Relaxed structures: Pm-3m MgPd(100) on I41/amd YSi2(001)

8 cells of MgPd(100) on 5 of YSi2(001), with [01-1] along [2-10]; the film is strained by −0.5% and −0.5% in the plane and +1.0% along its normal. The learned potential PET-MAD placed the film on the substrate, for up to three pairs of terminations. DFT then relaxed up to 6 Å on each side of the interface, with the rest of the substrate held and the rest of the film rigid, and the same atoms of each slab alone.

The interface (32 Mg, 32 Pd, 40 Si and 20 Y atoms), relaxed in r2SCAN+rVV10:
124
Lattice="3.9527 7.9054 0 -7.9054 3.9527 0 0 0 38.4" pbc="T T F"
Si -5.926 3.947 6.553
Si -1.973 3.947 6.553
Si -5.926 7.899 6.553
Si -1.973 7.9 6.553
Si 1.979 7.9 6.553
Y -3.948 1.973 7.649
Y 0.004 1.974 7.649
Y -3.948 5.926 7.649
Y 0.004 5.926 7.649
Y -3.948 9.879 7.649
Si -5.926 3.949 8.841
Si -1.973 3.949 8.841
Si -5.926 7.902 8.841
Si -1.973 7.902 8.841
Si 1.98 7.902 8.841
Si -1.973 1.973 10.09
Si -5.926 5.926 10.09
Si -1.973 5.926 10.09
Si 1.98 5.926 10.09
Si -1.973 9.879 10.09
Y -3.953 3.951 11.281
Y 0 3.952 11.281
Y -3.953 7.904 11.281
Y 0 7.904 11.281
Y 3.953 7.904 11.281
Si -1.976 1.976 12.399
Si -5.929 5.929 12.399
Si -1.976 5.929 12.399
Si 1.976 5.929 12.399
Si -1.976 9.882 12.399
Si -3.953 1.976 13.65
Si 0 1.976 13.65
Si -3.953 5.929 13.65
Si 0 5.929 13.65
Si -3.953 9.882 13.65
Y -5.932 3.965 14.795
Y -1.977 3.953 14.801
Y -5.927 7.894 14.795
Y -1.991 7.903 14.795
Y 1.991 7.909 14.794
Si -3.946 2.015 15.968
Si 0.025 1.994 15.995
Si -3.978 5.915 15.995
Si -0.007 5.892 15.968
Si -3.953 9.881 15.973
Si 0 7.906 17.174
Si 0.003 0.006 17.267
Si -3.951 3.957 17.319
Si -0.001 3.951 17.32
Si -3.955 7.901 17.271
Y -1.97 1.978 18.131
Y -1.982 5.929 18.131
Y 1.986 5.91 18.116
Y -1.986 9.904 18.116
Y -5.929 5.93 18.319
Si 0 7.909 19.541
Si 3.652 7.794 19.714
Si -3.647 8.021 19.718
Si -3.866 3.624 19.76
Si -0.085 4.286 19.761
Pd -0.058 2.12 20.598
Pd -6.083 3.888 20.638
Pd -3.893 5.789 20.6
Pd -5.773 7.974 20.637
Pd -2.939 1.737 20.917
Pd -1.011 6.176 20.916
Pd 1.75 6.899 20.885
Pd -1.746 8.919 20.888
Mg -1.974 3.955 22.181
Mg -3.952 9.884 22.187
Mg -5.927 5.932 22.461
Mg -0.977 0.859 22.593
Mg -4.802 2.956 22.609
Mg 0.854 4.957 22.608
Mg -2.971 7.052 22.594
Mg 0.002 7.908 22.724
Pd -6.882 3.9 24.05
Pd -2.866 2.029 24.075
Pd -0.048 2.939 24.055
Pd -3.9 4.973 24.055
Pd -1.082 5.882 24.075
Pd 2.035 6.838 24.074
Pd -4.973 7.964 24.05
Pd -2.03 8.979 24.073
Mg -5.927 5.932 25.631
Mg -0.967 0.964 25.688
Mg -4.91 2.98 25.688
Mg -1.974 3.956 25.697
Mg 0.962 4.931 25.688
Mg -2.981 6.948 25.688
Mg 0.002 7.909 25.671
Mg -3.95 9.885 25.697
Pd -2.962 1.979 27.245
Pd 0.002 2.968 27.245
Pd -6.915 3.956 27.245
Pd -3.95 4.944 27.245
Pd -0.986 5.932 27.245
Pd 1.979 6.92 27.245
Pd -4.939 7.909 27.245
Pd -1.974 8.897 27.245
Mg -0.986 0.992 28.812
Mg -4.939 2.968 28.812
Mg -1.974 3.956 28.812
Mg 0.991 4.944 28.812
Mg -5.927 5.933 28.812
Mg -2.962 6.921 28.812
Mg 0.002 7.909 28.812
Mg -3.95 9.885 28.812
Pd -2.963 1.981 30.435
Pd 0.002 2.969 30.435
Pd -6.915 3.957 30.435
Pd -3.951 4.946 30.435
Pd -0.987 5.934 30.435
Pd 1.978 6.922 30.435
Pd -4.939 7.91 30.435
Pd -1.975 8.898 30.435
Mg -0.99 0.995 31.912
Mg -4.943 2.971 31.912
Mg -1.978 3.959 31.912
Mg 0.986 4.948 31.912
Mg -5.931 5.936 31.912
Mg -2.967 6.924 31.912
Mg -0.002 7.912 31.912
Mg -3.955 9.888 31.912

The strained slab of Pm-3m MgPd(100) alone (32 Mg and 32 Pd atoms), relaxed in r2SCAN+rVV10:
64
Lattice="3.9527 7.9054 0 -7.9054 3.9527 0 0 0 24" pbc="T T F"
Pd -2.962 1.977 6.564
Pd 0.003 2.965 6.564
Pd -6.914 3.953 6.564
Pd -3.95 4.941 6.564
Pd -0.985 5.929 6.564
Pd 1.979 6.918 6.564
Pd -4.938 7.906 6.564
Pd -1.973 8.894 6.564
Mg -0.985 0.988 7.982
Mg -4.938 2.965 7.982
Mg -1.973 3.953 7.982
Mg 0.991 4.941 7.982
Mg -5.926 5.929 7.982
Mg -2.962 6.918 7.982
Mg 0.003 7.906 7.982
Mg -3.95 9.882 7.982
Pd -2.961 1.976 9.595
Pd 0.003 2.965 9.595
Pd -6.914 3.953 9.595
Pd -3.95 4.941 9.595
Pd -0.985 5.929 9.595
Pd 1.98 6.917 9.595
Pd -4.938 7.906 9.595
Pd -1.973 8.894 9.595
Mg -0.985 0.988 11.185
Mg -4.938 2.964 11.185
Mg -1.973 3.953 11.185
Mg 0.991 4.941 11.185
Mg -5.926 5.929 11.185
Mg -2.961 6.917 11.185
Mg 0.003 7.905 11.185
Mg -3.95 9.882 11.185
Pd -2.961 1.976 12.739
Pd 0.003 2.964 12.739
Pd -6.914 3.952 12.739
Pd -3.95 4.941 12.739
Pd -0.985 5.929 12.739
Pd 1.98 6.917 12.739
Pd -4.938 7.905 12.739
Pd -1.973 8.893 12.739
Mg -0.985 0.988 14.306
Mg -4.938 2.965 14.306
Mg -1.973 3.953 14.306
Mg 0.992 4.941 14.306
Mg -5.926 5.929 14.306
Mg -2.961 6.917 14.306
Mg 0.003 7.906 14.306
Mg -3.949 9.882 14.306
Pd -2.962 1.978 15.929
Pd 0.003 2.966 15.929
Pd -6.915 3.954 15.929
Pd -3.95 4.942 15.929
Pd -0.986 5.93 15.929
Pd 1.979 6.919 15.929
Pd -4.938 7.907 15.929
Pd -1.974 8.895 15.929
Mg -0.989 0.991 17.406
Mg -4.942 2.968 17.406
Mg -1.977 3.956 17.406
Mg 0.987 4.944 17.406
Mg -5.93 5.932 17.406
Mg -2.966 6.921 17.406
Mg -0.001 7.909 17.406
Mg -3.954 9.885 17.406
